Relaxed crystal structures

La2MnHfO6 (P21/c), relaxed in r2SCAN+U:
{"group": "P2_1/n", "cell": {"a": 5.704, "b": 5.878, "c": 8.166, "beta": 89.69}, "sites": [["La", "4e", 0.9869, 0.0492, 0.2483], ["Mn", "2c", 0, 0.5, 0], ["Hf", "2b", 0.5, 0, 0], ["O", "4e", 0.1064, 0.4599, 0.2573], ["O", "4e", 0.6919, 0.2911, 0.0593], ["O", "4e", 0.7061, 0.3065, 0.4472]]}

BaLa2MnO5 (I4/mcm), relaxed in r2SCAN+U:
{"group": "I4/mcm", "cell": {"a": 6.923, "c": 11.822}, "sites": [["Ba", "4a", 0, 0, 0.25], ["La", "8h", 0.1747, 0.6747, 0], ["Mn", "4b", 0, 0.5, 0.25], ["O", "4c", 0, 0, 0], ["O", "16l", 0.3527, 0.8527, 0.1318]]}

Ba2MnO3 (Pnma), relaxed in r2SCAN+U:
{"group": "Pnma", "cell": {"a": 7.674, "b": 3.741, "c": 14.723}, "sites": [["Ba", "4c", 0.4154, 0.25, 0.7158], ["Ba", "4c", 0.2764, 0.25, 0.4523], ["Mn", "4c", 0.3833, 0.25, 0.1258], ["O", "4c", 0.3287, 0.25, 0.2636], ["O", "4c", 0.1396, 0.25, 0.0696], ["O", "4c", 0.0041, 0.25, 0.6024]]}

BaY2MnO5 (Pnma), relaxed in r2SCAN+U:
{"group": "Pnma", "cell": {"a": 12.409, "b": 5.757, "c": 7.143}, "sites": [["Ba", "4c", 0.8994, 0.25, 0.9183], ["Y", "4c", 0.2934, 0.25, 0.124], ["Y", "4c", 0.0742, 0.25, 0.4004], ["Mn", "4c", 0.6519, 0.25, 0.6915], ["O", "8d", 0.4352, 1.0008, 0.1641], ["O", "8d", 0.2243, 0.4995, 0.3619], ["O", "4c", 0.1011, 0.25, 0.078]]}

Ba8MgMn3O12 (Pm), relaxed in r2SCAN+U:
{"group": "Pm", "cell": {"a": 10.443, "b": 3.691, "c": 10.98, "beta": 89.92}, "sites": [["Ba", "1a", 0.1638, 0, 0.4744], ["Ba", "1a", 0.6619, 0, 0.0264], ["Ba", "1b", 0.3355, 0.5, 0.9751], ["Ba", "1b", 0.8362, 0.5, 0.5256], ["Ba", "1a", 0.5108, 0, 0.6649], ["Ba", "1a", 0.0107, 0, 0.835], ["Ba", "1b", 0.9899, 0.5, 0.1631], ["Ba", "1b", 0.4902, 0.5, 0.3332], ["Mg", "1a", 0.2559, 0, 0.1963], ["Mn", "1a", 0.7571, 0, 0.2993], ["Mn", "1b", 0.2449, 0.5, 0.7003], ["Mn", "1b", 0.7444, 0.5, 0.7997], ["O", "1a", 0.1402, 0, 0.0572], ["O", "1a", 0.6412, 0, 0.4448], ["O", "1b", 0.36, 0.5, 0.5541], ["O", "1b", 0.8607, 0.5, 0.9443], ["O", "1a", 0.4343, 0, 0.1395], ["O", "1a", 0.9385, 0, 0.362], ["O", "1b", 0.0642, 0.5, 0.6362], ["O", "1b", 0.563, 0.5, 0.8624], ["O", "1a", 0.2741, 0, 0.7836], ["O", "1a", 0.7743, 0, 0.7158], ["O", "1b", 0.2299, 0.5, 0.2769], ["O", "1b", 0.726, 0.5, 0.2156]]}

Ba7SrMn4O12 (Pm), relaxed in r2SCAN+U:
{"group": "Pm", "cell": {"a": 10.348, "b": 3.705, "c": 10.906, "beta": 90.24}, "sites": [["Ba", "1a", 0.1638, 0, 0.4744], ["Ba", "1a", 0.6629, 0, 0.0209], ["Ba", "1b", 0.3363, 0.5, 0.9726], ["Ba", "1b", 0.8324, 0.5, 0.5232], ["Sr", "1a", 0.5082, 0, 0.6677], ["Ba", "1a", 0.0105, 0, 0.831], ["Ba", "1b", 0.989, 0.5, 0.1637], ["Ba", "1b", 0.4904, 0.5, 0.3388], ["Mn", "1a", 0.2563, 0, 0.1995], ["Mn", "1a", 0.7545, 0, 0.297], ["Mn", "1b", 0.2508, 0.5, 0.6994], ["Mn", "1b", 0.7407, 0.5, 0.7936], ["O", "1a", 0.139, 0, 0.0528], ["O", "1a", 0.6404, 0, 0.4455], ["O", "1b", 0.3766, 0.5, 0.5616], ["O", "1b", 0.8579, 0.5, 0.9411], ["O", "1a", 0.4376, 0, 0.1348], ["O", "1a", 0.9378, 0, 0.36], ["O", "1b", 0.0663, 0.5, 0.6349], ["O", "1b", 0.5574, 0.5, 0.8508], ["O", "1a", 0.2797, 0, 0.7807], ["O", "1a", 0.7669, 0, 0.712], ["O", "1b", 0.2267, 0.5, 0.2847], ["O", "1b", 0.7256, 0.5, 0.2139]]}
